Relaxed structures: P-6m2 WN(10-12) on P-4m2 CdZnTe2(001) [zincblende (100)]

5 cells of WN(10-12) on 4 of CdZnTe2(001), with [4-2-2-3] along [110]; the film is strained by −1.5% and −1.9% in the plane and +1.9% along its normal. The learned potential PET-MAD placed the film on the substrate, for up to three pairs of terminations. DFT then relaxed up to 6 Å on each side of the interface, with the rest of the substrate held and the rest of the film rigid, and the same atoms of each slab alone.

The interface (16 Cd, 50 N, 32 Te, 50 W and 16 Zn atoms), relaxed in r2SCAN+rVV10:
164
Lattice="4.4305 4.4305 0 -8.861 8.861 0 0 0 50.4" pbc="T T F"
Zn 2.218 2.222 6.943
Te -2.206 4.206 6.945
Te 2.222 4.668 6.948
Zn -2.213 6.652 6.943
Te -6.636 8.637 6.945
Te -2.208 9.098 6.948
Cd -4.42 4.427 8.726
Cd 0.008 4.429 8.729
Cd -8.851 8.857 8.726
Cd -4.422 8.859 8.729
Te 0.008 2.212 10.47
Te -4.422 6.643 10.47
Te -0.007 6.645 10.472
Te -4.438 11.075 10.472
Zn -2.215 2.215 11.921
Zn 2.215 2.215 11.921
Zn -6.646 6.646 11.921
Zn -2.215 6.646 11.921
Te -2.215 4.431 13.384
Te 2.215 4.431 13.384
Te -6.646 8.861 13.384
Te -2.215 8.861 13.384
Cd 0 0 15.111
Cd -4.431 4.431 15.111
Cd 0 4.431 15.111
Cd -4.431 8.861 15.111
Te 0 2.215 16.838
Te -4.431 6.646 16.838
Te 0 6.646 16.838
Te -4.431 11.076 16.838
Zn -2.215 2.215 18.301
Zn 2.215 2.215 18.301
Zn -6.646 6.646 18.301
Zn -2.215 6.646 18.301
Te -2.215 4.431 19.764
Te 2.215 4.431 19.764
Te -6.646 8.861 19.764
Te -2.215 8.861 19.764
Cd 0 0 21.492
Cd -4.431 4.431 21.492
Cd 0 4.431 21.492
Cd -4.431 8.861 21.492
Te 0 2.215 23.219
Te -4.431 6.646 23.219
Te 0 6.646 23.219
Te -4.431 11.076 23.219
Zn -2.215 2.215 24.682
Zn 2.215 2.215 24.682
Zn -6.646 6.646 24.682
Zn -2.215 6.646 24.682
Te -6.658 8.833 26.08
Te -2.43 8.817 26.094
Te -1.837 4.441 26.181
Te 2.019 4.511 26.332
Cd -4.343 4.97 27.097
Cd -4.619 7.72 27.637
Cd -0.067 0.548 27.681
Cd -0.033 4.499 28.802
Te 1.785 2.024 29.251
Te 0.373 7.447 29.335
Zn -5.379 5.812 29.408
Te -3.909 11.886 29.954
Te -3.319 7.934 30.312
Zn -1.677 3.005 30.378
W 0.617 3.195 31.496
W -0.167 5.881 31.593
W -6.326 6.84 31.627
W -0.987 8.568 31.583
W -7.258 9.414 31.562
N 1.635 5.046 32.39
N -6.388 11.252 32.42
N -4.563 5.906 32.499
N 0.754 7.714 32.457
N -5.501 8.601 32.464
W -0.856 1.295 32.696
W -2.597 6.616 32.664
W -3.503 9.219 32.711
W -4.405 11.888 32.673
W -1.749 3.965 32.867
N 0.011 3.04 33.606
N -0.874 5.713 33.618
N -1.774 8.352 33.642
N -8.005 9.217 33.583
N -2.659 11.001 33.585
W 2.014 3.71 33.993
W 1.139 6.344 34.024
W -5.97 9.9 34.02
W -4.179 4.579 34.072
W -5.064 7.245 34.061
N -4.195 9.017 34.839
N -5.089 11.662 34.837
N -2.44 3.681 34.916
N 2.888 5.469 34.865
N -3.294 6.355 34.881
W 0.449 1.699 35.255
W -0.436 4.348 35.318
W -1.326 7.015 35.29
W -7.539 7.894 35.287
W -2.235 9.691 35.292
N 1.335 3.465 36.106
N 0.453 6.122 36.117
N -5.754 7.027 36.116
N -0.448 8.798 36.129
N -6.644 9.677 36.098
W 3.353 4.145 36.543
W -1.963 2.373 36.562
W -2.852 5.036 36.584
W -3.712 7.711 36.56
W -4.625 10.354 36.557
N -0.197 1.497 37.404
N -1.083 4.155 37.404
N -1.969 6.814 37.404
N -2.855 9.472 37.404
N -3.741 12.13 37.404
W 1.802 2.161 37.825
W 0.916 4.819 37.825
W -5.286 5.705 37.825
W 0.03 7.478 37.825
W -6.172 8.364 37.825
N 2.698 3.938 38.665
N -3.505 4.824 38.665
N 1.812 6.596 38.665
N -4.391 7.482 38.665
N -5.277 10.141 38.665
W -0.606 2.838 39.09
W -1.492 5.496 39.09
W -2.378 8.154 39.09
W -8.581 9.04 39.09
W -3.264 10.812 39.09
N 1.161 1.95 39.97
N 0.275 4.608 39.97
N -0.611 7.267 39.97
N -6.814 8.153 39.97
N -1.497 9.925 39.97
W -3.073 3.493 40.31
W 2.244 5.265 40.31
W -3.959 6.151 40.31
W -4.845 8.81 40.31
W -5.731 11.468 40.31
N -1.287 2.612 41.104
N 4.029 4.384 41.104
N -2.173 5.27 41.104
N -3.059 7.928 41.104
N -3.946 10.587 41.104
W 0.743 3.29 41.667
W -0.143 5.948 41.667
W -6.345 6.834 41.667
W -1.029 8.606 41.667
W -7.231 9.492 41.667
N 1.609 5.055 42.299
N -4.594 5.941 42.299
N 0.723 7.713 42.299
N -5.48 8.599 42.299
N -6.366 11.258 42.299
W -0.876 1.277 42.74
W -1.762 3.935 42.74
W -2.648 6.594 42.74
W -3.534 9.252 42.74
W -4.42 11.91 42.74
N -0.228 2.97 43.478
N -1.114 5.628 43.478
N -2.001 8.286 43.478
N -8.203 9.172 43.478
N -2.887 10.944 43.478

The strained slab of P-6m2 WN(10-12) alone (50 N and 50 W atoms), relaxed in r2SCAN+rVV10:
100
Lattice="4.4305 4.4305 0 -8.861 8.861 0 0 0 25.6" pbc="T T F"
W 0.633 3.221 6.9
W -0.253 5.88 6.9
W -6.456 6.766 6.9
W -1.139 8.538 6.9
W -7.342 9.425 6.9
N 1.633 5.027 7.59
N -4.57 5.914 7.591
N 0.747 7.686 7.59
N -5.456 8.572 7.59
N -6.342 11.23 7.59
W -0.883 1.226 7.962
W -1.77 3.885 7.962
W -2.656 6.543 7.962
W -3.542 9.201 7.962
W -4.428 11.86 7.962
N -0.047 2.984 8.813
N -0.933 5.642 8.813
N -1.819 8.3 8.813
N -8.022 9.186 8.813
N -2.705 10.959 8.813
W 2 3.668 9.234
W -4.202 4.554 9.234
W 1.114 6.326 9.234
W -5.089 7.213 9.234
W -5.974 9.871 9.234
N -2.453 3.656 10.102
N 2.864 5.428 10.102
N -3.339 6.314 10.103
N -4.225 8.973 10.102
N -5.111 11.631 10.103
W 0.424 1.663 10.502
W -0.462 4.321 10.502
W -1.348 6.979 10.502
W -7.551 7.865 10.502
W -2.235 9.638 10.502
N 1.321 3.437 11.309
N 0.435 6.095 11.309
N -5.768 6.981 11.309
N -0.452 8.754 11.309
N -6.654 9.64 11.309
W -1.982 2.345 11.784
W 3.334 4.117 11.785
W -2.869 5.003 11.785
W -3.755 7.661 11.784
W -4.641 10.319 11.785
N -0.218 1.461 12.619
N -1.104 4.119 12.619
N -1.99 6.778 12.619
N -2.876 9.436 12.619
N -3.762 12.094 12.619
W 1.781 2.125 13.041
W 0.895 4.783 13.041
W -5.307 5.669 13.041
W 0.009 7.441 13.041
W -6.194 8.328 13.041
N 2.677 3.902 13.88
N -3.526 4.788 13.88
N 1.791 6.56 13.88
N -4.412 7.446 13.88
N -5.298 10.104 13.88
W -0.627 2.801 14.305
W -1.513 5.46 14.305
W -2.399 8.118 14.305
W -8.602 9.004 14.305
W -3.285 10.776 14.305
N 1.14 1.914 15.186
N 0.254 4.572 15.186
N -0.632 7.231 15.186
N -6.835 8.117 15.186
N -1.518 9.889 15.186
W -3.094 3.457 15.525
W 2.223 5.229 15.525
W -3.98 6.115 15.525
W -4.866 8.774 15.525
W -5.752 11.432 15.525
N -1.308 2.576 16.319
N 4.008 4.348 16.319
N -2.195 5.234 16.319
N -3.081 7.892 16.319
N -3.967 10.551 16.319
W 0.722 3.254 16.882
W -0.164 5.912 16.882
W -6.367 6.798 16.882
W -1.05 8.57 16.882
W -7.253 9.456 16.882
N 1.588 5.019 17.514
N -4.615 5.905 17.514
N 0.702 7.677 17.514
N -5.501 8.563 17.514
N -6.387 11.221 17.514
W -0.897 1.241 17.955
W -1.783 3.899 17.955
W -2.669 6.558 17.955
W -3.555 9.216 17.955
W -4.441 11.874 17.955
N -0.249 2.933 18.694
N -1.136 5.592 18.694
N -2.022 8.25 18.694
N -8.224 9.136 18.694
N -2.908 10.908 18.694
